Relaxed structures from a DFT study of these cases:
- a 2-atom Sb cluster on bare GaN(10-10)
- a single Sb adatom on bare GaN(10-10)
- a 3-atom Sb cluster on bare GaN(10-10)
- a 4-atom Sb cluster on bare GaN(10-10)
- a 5-atom Sb cluster on bare GaN(10-10)
- a 6-atom Sb cluster on bare GaN(10-10)

They can include metastable forms and reference structures, such as a clean host or a free molecule. Learned potentials proposed many of the starting structures, and made any amorphous part.

A slab (Ga48N48Sb3, net moment 1 μB), relaxed in rev-vdW-DF2 with the first 48 atoms held:
99
Lattice="10.8451 0 0 -4.9375 9.0948 0 0 0 27.6" pbc="T T F"
N 8.517 0.959 2
N 0.464 2.475 2
N 3.256 3.991 2
N 6.048 5.507 2
N -2.005 7.022 2
N 0.787 8.538 2
Ga 1.319 0.9 2.248
Ga 4.111 2.416 2.248
Ga 6.903 3.932 2.248
Ga -1.15 5.448 2.248
Ga 1.642 6.964 2.248
Ga 4.434 8.479 2.248
Ga 6.825 0.746 2.797
Ga -1.228 2.262 2.797
Ga 1.564 3.778 2.797
Ga 4.356 5.293 2.797
Ga -3.697 6.809 2.797
Ga -0.904 8.325 2.797
N 3.105 0.939 2.882
N 5.898 2.455 2.882
N -2.156 3.97 2.882
N 0.637 5.486 2.882
N 3.429 7.002 2.882
N -4.624 8.518 2.882
N 7.118 0.207 4.729
N -0.935 1.723 4.729
N 1.857 3.238 4.729
N 4.649 4.754 4.729
N -3.404 6.27 4.729
N -0.612 7.786 4.729
Ga -0.011 0.02 4.779
Ga 2.781 1.536 4.779
Ga 5.573 3.052 4.779
Ga -2.48 4.567 4.779
Ga 0.312 6.083 4.779
Ga 3.105 7.599 4.779
N 1.699 0.199 5.649
Ga 8.215 1.514 5.622
N 4.491 1.715 5.649
Ga 0.162 3.03 5.622
N 7.284 3.231 5.649
Ga 2.955 4.546 5.622
N -0.77 4.747 5.649
Ga 5.747 6.062 5.622
N 2.023 6.263 5.649
Ga -2.306 7.578 5.622
N 4.815 7.778 5.649
Ga 0.486 9.093 5.622
Ga 1.385 0.757 7.507
N 8.5 0.953 7.523
Ga 4.194 2.281 7.504
N 0.458 2.476 7.5
Ga 6.98 3.792 7.527
N 3.262 3.996 7.495
Ga -1.076 5.303 7.528
N 6.048 5.517 7.516
Ga 1.726 6.825 7.527
N -2.009 7.018 7.483
Ga 4.513 8.334 7.54
N 0.794 8.54 7.482
N 3.099 0.95 8.395
Ga 9.591 2.29 8.397
N 5.88 2.462 8.438
Ga 1.555 3.82 8.393
Ga 4.328 5.332 8.419
N 0.625 5.514 8.425
Ga -3.679 6.834 8.434
Ga -0.899 8.322 8.398
Ga 6.79 0.731 8.457
N 8.667 4 8.458
N 3.409 7.046 8.47
N -4.621 8.549 8.465
Ga 2.792 1.497 10.219
N -0.587 7.785 10.213
N 9.912 1.689 10.324
Ga 5.627 3.046 10.304
N 1.866 3.2 10.262
N 4.666 4.735 10.296
N -3.364 6.278 10.349
N 7.058 0.168 10.398
Ga 8.376 4.54 10.409
Ga 0.345 6.066 10.354
Ga 3.112 7.561 10.439
Ga 5.897 9.067 10.364
Ga 8.117 1.629 10.995
Ga 0.092 3.177 10.957
Ga 5.685 6.196 10.976
N 1.738 0.197 11.209
N 4.462 1.75 11.183
N 7.266 3.233 11.235
Ga 2.924 4.576 11.206
N -0.763 4.765 11.204
N 2.04 6.202 11.186
Ga -2.203 7.561 11.266
N 4.825 7.79 11.253
Ga 0.385 9.054 11.362
Sb 3.95 2.567 13.076
Sb 1.783 0.687 13.295
Sb -0.847 8.027 13.638

A slab (Ga48N48Sb3, net moment 1 μB), relaxed in PBEsol with the first 48 atoms held:
99
Lattice="10.8451 0 0 -4.9375 9.0948 0 0 0 27.6" pbc="T T F"
N 8.517 0.959 2
N 0.464 2.475 2
N 3.256 3.991 2
N 6.048 5.507 2
N -2.005 7.022 2
N 0.787 8.538 2
Ga 1.319 0.9 2.248
Ga 4.111 2.416 2.248
Ga 6.903 3.932 2.248
Ga -1.15 5.448 2.248
Ga 1.642 6.964 2.248
Ga 4.434 8.479 2.248
Ga 6.825 0.746 2.797
Ga -1.228 2.262 2.797
Ga 1.564 3.778 2.797
Ga 4.356 5.293 2.797
Ga -3.697 6.809 2.797
Ga -0.904 8.325 2.797
N 3.105 0.939 2.882
N 5.898 2.455 2.882
N -2.156 3.97 2.882
N 0.637 5.486 2.882
N 3.429 7.002 2.882
N -4.624 8.518 2.882
N 7.118 0.207 4.729
N -0.935 1.723 4.729
N 1.857 3.238 4.729
N 4.649 4.754 4.729
N -3.404 6.27 4.729
N -0.612 7.786 4.729
Ga -0.011 0.02 4.779
Ga 2.781 1.536 4.779
Ga 5.573 3.052 4.779
Ga -2.48 4.567 4.779
Ga 0.312 6.083 4.779
Ga 3.105 7.599 4.779
N 1.699 0.199 5.649
Ga 8.215 1.514 5.622
N 4.491 1.715 5.649
Ga 0.162 3.03 5.622
N 7.284 3.231 5.649
Ga 2.955 4.546 5.622
N -0.77 4.747 5.649
Ga 5.747 6.062 5.622
N 2.023 6.263 5.649
Ga -2.306 7.578 5.622
N 4.815 7.778 5.649
Ga 0.486 9.093 5.622
Ga 1.395 0.755 7.509
N 8.509 0.959 7.488
Ga 4.184 2.281 7.493
N 0.467 2.475 7.487
Ga 6.983 3.789 7.508
N 3.255 3.993 7.48
Ga -1.075 5.308 7.515
N 6.046 5.504 7.487
Ga 1.719 6.822 7.509
N -2 7.029 7.488
Ga 4.511 8.34 7.515
N 0.789 8.535 7.474
Ga 6.799 0.747 8.389
N 3.11 0.964 8.402
Ga 9.599 2.288 8.36
N 5.874 2.465 8.402
Ga 1.549 3.823 8.365
N 8.672 3.995 8.417
Ga 4.327 5.331 8.365
N 0.619 5.52 8.412
Ga -3.709 6.839 8.36
N 3.41 7.036 8.412
Ga -0.891 8.348 8.39
N -4.635 8.546 8.417
N 1.875 3.213 10.239
N 4.661 4.725 10.239
N 7.093 0.185 10.258
Ga 2.764 1.485 10.258
N 9.922 1.695 10.268
Ga 5.625 3.038 10.258
Ga 0.336 6.064 10.343
N -3.387 6.245 10.268
Ga 3.108 7.569 10.343
N -0.58 7.794 10.258
Ga -2.46 4.534 10.353
Ga -4.931 9.08 10.353
Ga 8.126 1.638 10.887
Ga 0.088 3.18 10.879
Ga 5.662 6.206 10.879
Ga -2.361 7.719 10.887
Ga 2.901 4.645 11.035
N 1.712 0.207 11.153
N 4.486 1.725 11.188
N 7.27 3.225 11.153
N -0.767 4.755 11.152
N 2.03 6.248 11.158
N 4.806 7.781 11.152
Ga 0.49 9.086 11.29
Sb 3.968 2.679 12.973
Sb 0.988 8.166 13.697
Sb 4.804 1.135 15.036

A slab (Ga48N48Sb3, net moment 1 μB), relaxed in rev-vdW-DF2 with the first 48 atoms held:
99
Lattice="10.8451 0 0 -4.9375 9.0948 0 0 0 27.6" pbc="T T F"
N 8.517 0.959 2
N 0.464 2.475 2
N 3.256 3.991 2
N 6.048 5.507 2
N -2.005 7.022 2
N 0.787 8.538 2
Ga 1.319 0.9 2.248
Ga 4.111 2.416 2.248
Ga 6.903 3.932 2.248
Ga -1.15 5.448 2.248
Ga 1.642 6.964 2.248
Ga 4.434 8.479 2.248
Ga 6.825 0.746 2.797
Ga -1.228 2.262 2.797
Ga 1.564 3.778 2.797
Ga 4.356 5.293 2.797
Ga -3.697 6.809 2.797
Ga -0.904 8.325 2.797
N 3.105 0.939 2.882
N 5.898 2.455 2.882
N -2.156 3.97 2.882
N 0.637 5.486 2.882
N 3.429 7.002 2.882
N -4.624 8.518 2.882
N 7.118 0.207 4.729
N -0.935 1.723 4.729
N 1.857 3.238 4.729
N 4.649 4.754 4.729
N -3.404 6.27 4.729
N -0.612 7.786 4.729
Ga -0.011 0.02 4.779
Ga 2.781 1.536 4.779
Ga 5.573 3.052 4.779
Ga -2.48 4.567 4.779
Ga 0.312 6.083 4.779
Ga 3.105 7.599 4.779
N 1.699 0.199 5.649
Ga 8.215 1.514 5.622
N 4.491 1.715 5.649
Ga 0.162 3.03 5.622
N 7.284 3.231 5.649
Ga 2.955 4.546 5.622
N -0.77 4.747 5.649
Ga 5.747 6.062 5.622
N 2.023 6.263 5.649
Ga -2.306 7.578 5.622
N 4.815 7.778 5.649
Ga 0.486 9.093 5.622
Ga 1.396 0.752 7.527
N 8.508 0.959 7.503
Ga 4.186 2.277 7.511
N 0.466 2.475 7.501
Ga 6.986 3.786 7.527
N 3.255 3.992 7.494
Ga -1.074 5.305 7.533
N 6.046 5.505 7.501
Ga 1.721 6.818 7.527
N -2 7.03 7.503
Ga 4.513 8.338 7.533
N 0.789 8.535 7.488
Ga 6.801 0.743 8.424
N 3.108 0.964 8.439
Ga 9.6 2.284 8.394
N 5.875 2.465 8.439
Ga 1.551 3.817 8.399
Ga 4.331 5.325 8.399
N 0.619 5.519 8.447
Ga -3.707 6.835 8.394
N 3.411 7.034 8.448
Ga -0.89 8.343 8.424
N 8.671 3.996 8.457
N -4.636 8.547 8.457
N 7.094 0.185 10.305
Ga 2.772 1.479 10.311
N 9.923 1.695 10.313
Ga 5.626 3.028 10.311
N 1.878 3.209 10.284
N 4.662 4.721 10.284
N -3.388 6.244 10.313
N -0.581 7.794 10.305
Ga -2.459 4.529 10.41
Ga 0.337 6.06 10.392
Ga 3.111 7.566 10.392
Ga -4.928 9.077 10.41
Ga 8.131 1.629 10.974
Ga 0.095 3.17 10.967
Ga 5.666 6.195 10.967
Ga -2.357 7.711 10.974
Ga 2.904 4.639 11.108
N 1.712 0.21 11.232
N 7.267 3.226 11.232
N -0.766 4.756 11.231
N 2.029 6.251 11.229
N 4.805 7.781 11.231
N 4.485 1.726 11.271
Ga 0.495 9.076 11.366
Sb 3.966 2.683 13.075
Sb 1.008 8.13 13.777
Sb 4.818 1.11 15.147

A slab (Ga48N48Sb4), relaxed in r2SCAN+rVV10 with the first 48 atoms held:
100
Lattice="10.8451 0 0 -4.9375 9.0948 0 0 0 27.6" pbc="T T F"
N 8.517 0.959 2
N 0.464 2.475 2
N 3.256 3.991 2
N 6.048 5.507 2
N -2.005 7.022 2
N 0.787 8.538 2
Ga 1.319 0.9 2.248
Ga 4.111 2.416 2.248
Ga 6.903 3.932 2.248
Ga -1.15 5.448 2.248
Ga 1.642 6.964 2.248
Ga 4.434 8.479 2.248
Ga 6.825 0.746 2.797
Ga -1.228 2.262 2.797
Ga 1.564 3.778 2.797
Ga 4.356 5.293 2.797
Ga -3.697 6.809 2.797
Ga -0.904 8.325 2.797
N 3.105 0.939 2.882
N 5.898 2.455 2.882
N -2.156 3.97 2.882
N 0.637 5.486 2.882
N 3.429 7.002 2.882
N -4.624 8.518 2.882
N 7.118 0.207 4.729
N -0.935 1.723 4.729
N 1.857 3.238 4.729
N 4.649 4.754 4.729
N -3.404 6.27 4.729
N -0.612 7.786 4.729
Ga -0.011 0.02 4.779
Ga 2.781 1.536 4.779
Ga 5.573 3.052 4.779
Ga -2.48 4.567 4.779
Ga 0.312 6.083 4.779
Ga 3.105 7.599 4.779
N 1.699 0.199 5.649
Ga 8.215 1.514 5.622
N 4.491 1.715 5.649
Ga 0.162 3.03 5.622
N 7.284 3.231 5.649
Ga 2.955 4.546 5.622
N -0.77 4.747 5.649
Ga 5.747 6.062 5.622
N 2.023 6.263 5.649
Ga -2.306 7.578 5.622
N 4.815 7.778 5.649
Ga 0.486 9.093 5.622
Ga 1.388 0.778 7.491
N 8.525 0.966 7.468
Ga 4.175 2.292 7.491
N 0.465 2.486 7.479
Ga 6.977 3.802 7.487
N 3.246 3.996 7.479
Ga -1.065 5.303 7.513
N 6.037 5.503 7.468
Ga 1.718 6.814 7.513
N -2.01 7.019 7.485
Ga 4.503 8.346 7.486
N 0.792 8.54 7.485
Ga 6.846 0.762 8.371
N 3.103 0.943 8.419
Ga -1.241 2.299 8.394
N 5.889 2.462 8.385
Ga 1.541 3.82 8.419
N 8.654 3.997 8.4
Ga 4.333 5.324 8.395
N 0.613 5.529 8.421
Ga 7.123 6.801 8.372
N 3.426 7.046 8.402
Ga -0.903 8.322 8.356
N -4.627 8.528 8.385
Ga 10.78 0.009 10.191
N 7.128 0.189 10.239
Ga 2.76 1.577 10.232
N 9.88 1.709 10.198
Ga 5.61 3.09 10.192
N 1.857 3.237 10.238
N 4.677 4.771 10.198
N 7.448 6.252 10.241
Ga -2.385 4.532 10.292
Ga 3.083 7.498 10.294
N -0.603 7.767 10.305
Ga 0.376 5.966 10.396
Ga 5.39 0.111 10.903
Ga -2.383 7.668 10.903
N 1.657 0.221 11.162
N 4.497 1.76 11.165
Ga 0.144 3.022 11.233
N 7.278 3.213 11.187
Ga 2.973 4.556 11.234
N -0.753 4.681 11.164
N 2.067 6.21 11.165
N 4.832 7.773 11.192
Ga 8.249 1.483 11.266
Ga 5.754 6.016 11.27
Sb 0.988 1.128 13.038
Sb 4.099 2.817 13.043
Sb 6.694 4.187 13.029
Sb 4.33 8.8 13.029

A slab (Ga48N48Sb4), relaxed in r2SCAN+rVV10 with the first 48 atoms held:
100
Lattice="10.8451 0 0 -4.9375 9.0948 0 0 0 27.6" pbc="T T F"
N 8.517 0.959 2
N 0.464 2.475 2
N 3.256 3.991 2
N 6.048 5.507 2
N -2.005 7.022 2
N 0.787 8.538 2
Ga 1.319 0.9 2.248
Ga 4.111 2.416 2.248
Ga 6.903 3.932 2.248
Ga -1.15 5.448 2.248
Ga 1.642 6.964 2.248
Ga 4.434 8.479 2.248
Ga 6.825 0.746 2.797
Ga -1.228 2.262 2.797
Ga 1.564 3.778 2.797
Ga 4.356 5.293 2.797
Ga -3.697 6.809 2.797
Ga -0.904 8.325 2.797
N 3.105 0.939 2.882
N 5.898 2.455 2.882
N -2.156 3.97 2.882
N 0.637 5.486 2.882
N 3.429 7.002 2.882
N -4.624 8.518 2.882
N 7.118 0.207 4.729
N -0.935 1.723 4.729
N 1.857 3.238 4.729
N 4.649 4.754 4.729
N -3.404 6.27 4.729
N -0.612 7.786 4.729
Ga -0.011 0.02 4.779
Ga 2.781 1.536 4.779
Ga 5.573 3.052 4.779
Ga -2.48 4.567 4.779
Ga 0.312 6.083 4.779
Ga 3.105 7.599 4.779
N 1.699 0.199 5.649
Ga 8.215 1.514 5.622
N 4.491 1.715 5.649
Ga 0.162 3.03 5.622
N 7.284 3.231 5.649
Ga 2.955 4.546 5.622
N -0.77 4.747 5.649
Ga 5.747 6.062 5.622
N 2.023 6.263 5.649
Ga -2.306 7.578 5.622
N 4.815 7.778 5.649
Ga 0.486 9.093 5.622
Ga 1.397 0.761 7.513
N 8.524 0.961 7.462
Ga 4.178 2.278 7.486
N 0.45 2.473 7.504
Ga 6.982 3.801 7.486
N 3.247 3.986 7.475
Ga -1.076 5.306 7.514
N 6.056 5.511 7.475
Ga 1.71 6.821 7.502
N -1.996 7.033 7.503
Ga 4.517 8.345 7.502
N 0.782 8.533 7.462
Ga 4.335 5.334 8.339
Ga 6.825 0.746 8.352
N 3.117 0.965 8.417
Ga 9.58 2.251 8.411
N 5.891 2.466 8.37
Ga 1.541 3.818 8.367
N 8.661 3.975 8.418
N 0.61 5.519 8.417
Ga -3.717 6.851 8.367
N 3.415 7.027 8.364
Ga -0.876 8.35 8.411
N -4.638 8.558 8.417
N 7.118 0.208 10.14
Ga 5.596 3.009 10.181
N 1.869 3.204 10.25
N 4.67 4.715 10.172
N -3.382 6.242 10.25
Ga 2.773 1.481 10.281
N 9.858 1.693 10.325
Ga -2.429 4.546 10.282
Ga 3.116 7.577 10.263
N -0.559 7.811 10.325
Ga 0.337 6.064 10.36
Ga 5.898 9.084 10.36
Ga 0.078 3.151 10.894
Ga -2.36 7.713 10.895
Ga 2.917 4.657 10.977
Ga 5.675 6.154 10.977
N 1.709 0.199 11.149
N -0.775 4.739 11.15
N 2.052 6.253 11.098
N 4.806 7.748 11.097
N 4.508 1.741 11.21
N 7.25 3.232 11.211
Ga 5.532 0.015 11.272
Ga 8.142 1.434 11.271
Sb 4.04 2.771 12.983
Sb 6.637 4.183 12.984
Sb 2.307 9.07 13.374
Sb 6.106 2.064 14.809

A slab (Ga48N48Sb4), relaxed in PBEsol with the first 48 atoms held:
100
Lattice="10.8451 0 0 -4.9375 9.0948 0 0 0 27.6" pbc="T T F"
N 8.517 0.959 2
N 0.464 2.475 2
N 3.256 3.991 2
N 6.048 5.507 2
N -2.005 7.022 2
N 0.787 8.538 2
Ga 1.319 0.9 2.248
Ga 4.111 2.416 2.248
Ga 6.903 3.932 2.248
Ga -1.15 5.448 2.248
Ga 1.642 6.964 2.248
Ga 4.434 8.479 2.248
Ga 6.825 0.746 2.797
Ga -1.228 2.262 2.797
Ga 1.564 3.778 2.797
Ga 4.356 5.293 2.797
Ga -3.697 6.809 2.797
Ga -0.904 8.325 2.797
N 3.105 0.939 2.882
N 5.898 2.455 2.882
N -2.156 3.97 2.882
N 0.637 5.486 2.882
N 3.429 7.002 2.882
N -4.624 8.518 2.882
N 7.118 0.207 4.729
N -0.935 1.723 4.729
N 1.857 3.238 4.729
N 4.649 4.754 4.729
N -3.404 6.27 4.729
N -0.612 7.786 4.729
Ga -0.011 0.02 4.779
Ga 2.781 1.536 4.779
Ga 5.573 3.052 4.779
Ga -2.48 4.567 4.779
Ga 0.312 6.083 4.779
Ga 3.105 7.599 4.779
N 1.699 0.199 5.649
Ga 8.215 1.514 5.622
N 4.491 1.715 5.649
Ga 0.162 3.03 5.622
N 7.284 3.231 5.649
Ga 2.955 4.546 5.622
N -0.77 4.747 5.649
Ga 5.747 6.062 5.622
N 2.023 6.263 5.649
Ga -2.306 7.578 5.622
N 4.815 7.778 5.649
Ga 0.486 9.093 5.622
Ga 1.387 0.779 7.495
N 8.525 0.967 7.471
Ga 4.176 2.292 7.495
N 0.464 2.486 7.481
Ga 6.977 3.802 7.491
N 3.246 3.997 7.481
Ga -1.066 5.303 7.517
N 6.037 5.503 7.471
Ga 1.718 6.814 7.517
N -2.01 7.019 7.487
Ga 4.503 8.347 7.49
N 0.793 8.541 7.487
Ga 6.846 0.762 8.379
N 3.103 0.944 8.426
Ga -1.241 2.298 8.401
N 5.89 2.462 8.394
Ga 1.541 3.82 8.422
N 8.654 3.997 8.411
Ga 4.333 5.324 8.401
N 0.613 5.53 8.43
Ga 7.123 6.8 8.379
N 3.426 7.046 8.411
Ga -0.903 8.322 8.361
N -4.626 8.528 8.394
Ga 10.783 0.011 10.203
N 7.133 0.191 10.25
Ga 2.758 1.578 10.238
N 9.881 1.711 10.208
Ga 5.609 3.09 10.203
N 1.856 3.241 10.242
N 4.674 4.772 10.208
N 7.447 6.249 10.25
Ga -2.385 4.53 10.305
Ga 3.084 7.499 10.304
N -0.6 7.764 10.308
Ga 0.377 5.965 10.403
Ga 5.389 0.112 10.907
Ga -2.382 7.668 10.907
N 1.661 0.221 11.179
N 4.494 1.759 11.178
Ga 0.144 3.025 11.241
N 7.277 3.212 11.206
Ga 2.969 4.559 11.241
N -0.754 4.686 11.188
N 2.065 6.217 11.187
N 4.834 7.774 11.206
Ga 8.252 1.483 11.283
Ga 5.754 6.014 11.283
Sb 1.004 1.15 13.044
Sb 4.073 2.817 13.044
Sb 6.678 4.182 13.042
Sb 4.348 8.805 13.042

A slab (Ga48N48Sb4), relaxed in rev-vdW-DF2 with the first 48 atoms held:
100
Lattice="10.8451 0 0 -4.9375 9.0948 0 0 0 27.6" pbc="T T F"
N 8.517 0.959 2
N 0.464 2.475 2
N 3.256 3.991 2
N 6.048 5.507 2
N -2.005 7.022 2
N 0.787 8.538 2
Ga 1.319 0.9 2.248
Ga 4.111 2.416 2.248
Ga 6.903 3.932 2.248
Ga -1.15 5.448 2.248
Ga 1.642 6.964 2.248
Ga 4.434 8.479 2.248
Ga 6.825 0.746 2.797
Ga -1.228 2.262 2.797
Ga 1.564 3.778 2.797
Ga 4.356 5.293 2.797
Ga -3.697 6.809 2.797
Ga -0.904 8.325 2.797
N 3.105 0.939 2.882
N 5.898 2.455 2.882
N -2.156 3.97 2.882
N 0.637 5.486 2.882
N 3.429 7.002 2.882
N -4.624 8.518 2.882
N 7.118 0.207 4.729
N -0.935 1.723 4.729
N 1.857 3.238 4.729
N 4.649 4.754 4.729
N -3.404 6.27 4.729
N -0.612 7.786 4.729
Ga -0.011 0.02 4.779
Ga 2.781 1.536 4.779
Ga 5.573 3.052 4.779
Ga -2.48 4.567 4.779
Ga 0.312 6.083 4.779
Ga 3.105 7.599 4.779
N 1.699 0.199 5.649
Ga 8.215 1.514 5.622
N 4.491 1.715 5.649
Ga 0.162 3.03 5.622
N 7.284 3.231 5.649
Ga 2.955 4.546 5.622
N -0.77 4.747 5.649
Ga 5.747 6.062 5.622
N 2.023 6.263 5.649
Ga -2.306 7.578 5.622
N 4.815 7.778 5.649
Ga 0.486 9.093 5.622
Ga 1.389 0.776 7.513
N 8.525 0.967 7.486
Ga 4.177 2.289 7.514
N 0.464 2.487 7.498
Ga 6.98 3.799 7.508
N 3.245 3.998 7.498
Ga -1.063 5.3 7.534
N 6.037 5.504 7.486
Ga 1.718 6.81 7.534
N -2.01 7.02 7.501
Ga 4.504 8.342 7.508
N 0.792 8.541 7.501
Ga 6.847 0.758 8.411
Ga -1.238 2.291 8.438
N 5.889 2.464 8.43
N 8.657 3.996 8.444
Ga 4.337 5.317 8.438
Ga 7.126 6.798 8.411
N 3.425 7.043 8.443
Ga -0.902 8.321 8.394
N -4.628 8.53 8.43
N 3.101 0.947 8.464
Ga 1.544 3.814 8.461
N 0.613 5.529 8.469
Ga 10.785 0.006 10.254
N 7.135 0.192 10.291
Ga 2.761 1.574 10.293
N 9.883 1.712 10.261
Ga 5.612 3.085 10.254
N 1.855 3.243 10.298
Ga -2.383 4.528 10.348
N 4.673 4.771 10.261
N 7.445 6.248 10.291
Ga 3.085 7.497 10.347
N -0.6 7.764 10.352
Ga 0.376 5.966 10.458
Ga 5.398 0.099 10.991
Ga -2.377 7.654 10.991
N 1.661 0.218 11.255
N 4.497 1.758 11.255
Ga 0.144 3.023 11.324
N 7.279 3.216 11.272
Ga 2.971 4.557 11.324
N -0.762 4.695 11.264
N 2.062 6.228 11.264
N 4.83 7.774 11.272
Ga 8.252 1.478 11.354
Ga 5.758 6.012 11.354
Sb 0.997 1.135 13.144
Sb 4.089 2.813 13.144
Sb 6.713 4.196 13.131
Sb 4.316 8.783 13.131

A slab (Ga48N48Sb4), relaxed in PBEsol with the first 48 atoms held:
100
Lattice="10.8451 0 0 -4.9375 9.0948 0 0 0 27.6" pbc="T T F"
N 8.517 0.959 2
N 0.464 2.475 2
N 3.256 3.991 2
N 6.048 5.507 2
N -2.005 7.022 2
N 0.787 8.538 2
Ga 1.319 0.9 2.248
Ga 4.111 2.416 2.248
Ga 6.903 3.932 2.248
Ga -1.15 5.448 2.248
Ga 1.642 6.964 2.248
Ga 4.434 8.479 2.248
Ga 6.825 0.746 2.797
Ga -1.228 2.262 2.797
Ga 1.564 3.778 2.797
Ga 4.356 5.293 2.797
Ga -3.697 6.809 2.797
Ga -0.904 8.325 2.797
N 3.105 0.939 2.882
N 5.898 2.455 2.882
N -2.156 3.97 2.882
N 0.637 5.486 2.882
N 3.429 7.002 2.882
N -4.624 8.518 2.882
N 7.118 0.207 4.729
N -0.935 1.723 4.729
N 1.857 3.238 4.729
N 4.649 4.754 4.729
N -3.404 6.27 4.729
N -0.612 7.786 4.729
Ga -0.011 0.02 4.779
Ga 2.781 1.536 4.779
Ga 5.573 3.052 4.779
Ga -2.48 4.567 4.779
Ga 0.312 6.083 4.779
Ga 3.105 7.599 4.779
N 1.699 0.199 5.649
Ga 8.215 1.514 5.622
N 4.491 1.715 5.649
Ga 0.162 3.03 5.622
N 7.284 3.231 5.649
Ga 2.955 4.546 5.622
N -0.77 4.747 5.649
Ga 5.747 6.062 5.622
N 2.023 6.263 5.649
Ga -2.306 7.578 5.622
N 4.815 7.778 5.649
Ga 0.486 9.093 5.622
Ga 1.397 0.761 7.518
N 8.524 0.961 7.464
Ga 4.178 2.279 7.49
N 0.45 2.474 7.506
Ga 6.982 3.801 7.49
N 3.248 3.987 7.478
Ga -1.076 5.306 7.518
N 6.056 5.512 7.478
Ga 1.71 6.821 7.506
N -1.997 7.033 7.506
Ga 4.516 8.345 7.506
N 0.782 8.533 7.464
Ga 4.335 5.334 8.347
Ga 6.825 0.746 8.358
N 3.116 0.965 8.425
Ga 9.581 2.252 8.417
N 5.891 2.466 8.377
Ga 1.542 3.818 8.373
N 8.661 3.975 8.426
N 0.611 5.521 8.426
Ga -3.718 6.85 8.373
N 3.414 7.029 8.377
Ga -0.876 8.35 8.417
N -4.639 8.558 8.426
N 7.118 0.207 10.15
Ga 5.597 3.009 10.193
N 4.67 4.716 10.183
Ga 2.772 1.482 10.292
N 9.859 1.691 10.331
N 1.869 3.206 10.258
Ga -2.429 4.546 10.292
N -3.383 6.242 10.259
Ga 3.116 7.578 10.279
N -0.557 7.811 10.331
Ga 0.338 6.064 10.37
Ga 5.899 9.083 10.371
Ga 0.075 3.155 10.894
Ga -2.363 7.719 10.894
Ga 2.917 4.659 10.99
Ga 5.673 6.155 10.99
N 2.05 6.258 11.127
N 4.804 7.753 11.127
N 1.706 0.204 11.17
N 4.508 1.74 11.223
N 7.254 3.231 11.223
N -0.777 4.744 11.17
Ga 5.529 0.017 11.28
Ga 8.143 1.436 11.28
Sb 4.044 2.779 12.992
Sb 6.635 4.185 12.992
Sb 2.304 9.074 13.377
Sb 6.11 2.062 14.816

A slab (Ga48N48Sb4), relaxed in rev-vdW-DF2 with the first 48 atoms held:
100
Lattice="10.8451 0 0 -4.9375 9.0948 0 0 0 27.6" pbc="T T F"
N 8.517 0.959 2
N 0.464 2.475 2
N 3.256 3.991 2
N 6.048 5.507 2
N -2.005 7.022 2
N 0.787 8.538 2
Ga 1.319 0.9 2.248
Ga 4.111 2.416 2.248
Ga 6.903 3.932 2.248
Ga -1.15 5.448 2.248
Ga 1.642 6.964 2.248
Ga 4.434 8.479 2.248
Ga 6.825 0.746 2.797
Ga -1.228 2.262 2.797
Ga 1.564 3.778 2.797
Ga 4.356 5.293 2.797
Ga -3.697 6.809 2.797
Ga -0.904 8.325 2.797
N 3.105 0.939 2.882
N 5.898 2.455 2.882
N -2.156 3.97 2.882
N 0.637 5.486 2.882
N 3.429 7.002 2.882
N -4.624 8.518 2.882
N 7.118 0.207 4.729
N -0.935 1.723 4.729
N 1.857 3.238 4.729
N 4.649 4.754 4.729
N -3.404 6.27 4.729
N -0.612 7.786 4.729
Ga -0.011 0.02 4.779
Ga 2.781 1.536 4.779
Ga 5.573 3.052 4.779
Ga -2.48 4.567 4.779
Ga 0.312 6.083 4.779
Ga 3.105 7.599 4.779
N 1.699 0.199 5.649
Ga 8.215 1.514 5.622
N 4.491 1.715 5.649
Ga 0.162 3.03 5.622
N 7.284 3.231 5.649
Ga 2.955 4.546 5.622
N -0.77 4.747 5.649
Ga 5.747 6.062 5.622
N 2.023 6.263 5.649
Ga -2.306 7.578 5.622
N 4.815 7.778 5.649
Ga 0.486 9.093 5.622
Ga 1.398 0.758 7.536
N 8.522 0.962 7.48
Ga 4.18 2.274 7.509
N 0.45 2.474 7.52
Ga 6.984 3.797 7.509
N 3.247 3.987 7.492
Ga -1.074 5.304 7.536
N 6.056 5.512 7.492
Ga 1.712 6.818 7.523
N -1.996 7.034 7.52
Ga 4.518 8.342 7.523
N 0.782 8.535 7.48
Ga 6.827 0.743 8.398
Ga 9.584 2.248 8.449
N 5.89 2.468 8.418
Ga 1.543 3.813 8.406
Ga 4.338 5.327 8.379
Ga -3.715 6.846 8.406
N 3.415 7.028 8.412
Ga -0.875 8.346 8.45
N 3.115 0.965 8.464
N 8.662 3.976 8.464
N 0.611 5.52 8.464
N -4.639 8.558 8.464
N 7.115 0.212 10.204
Ga 5.601 3.001 10.25
N 4.672 4.713 10.228
Ga 2.778 1.478 10.344
N 1.87 3.205 10.304
Ga -2.429 4.54 10.344
N -3.383 6.242 10.304
Ga 3.116 7.578 10.324
N 9.859 1.692 10.376
Ga 0.338 6.062 10.424
N -0.558 7.812 10.376
Ga 5.901 9.081 10.424
Ga 0.08 3.147 10.981
Ga -2.359 7.71 10.982
Ga 2.92 4.655 11.062
Ga 5.674 6.15 11.062
N 1.706 0.207 11.247
N -0.78 4.745 11.248
N 2.05 6.262 11.198
N 4.8 7.755 11.197
N 4.508 1.741 11.303
N 7.253 3.231 11.302
Ga 5.532 0.005 11.361
Ga 8.151 1.427 11.361
Sb 4.028 2.765 13.094
Sb 6.655 4.191 13.094
Sb 2.325 9.034 13.47
Sb 6.121 2.043 14.929
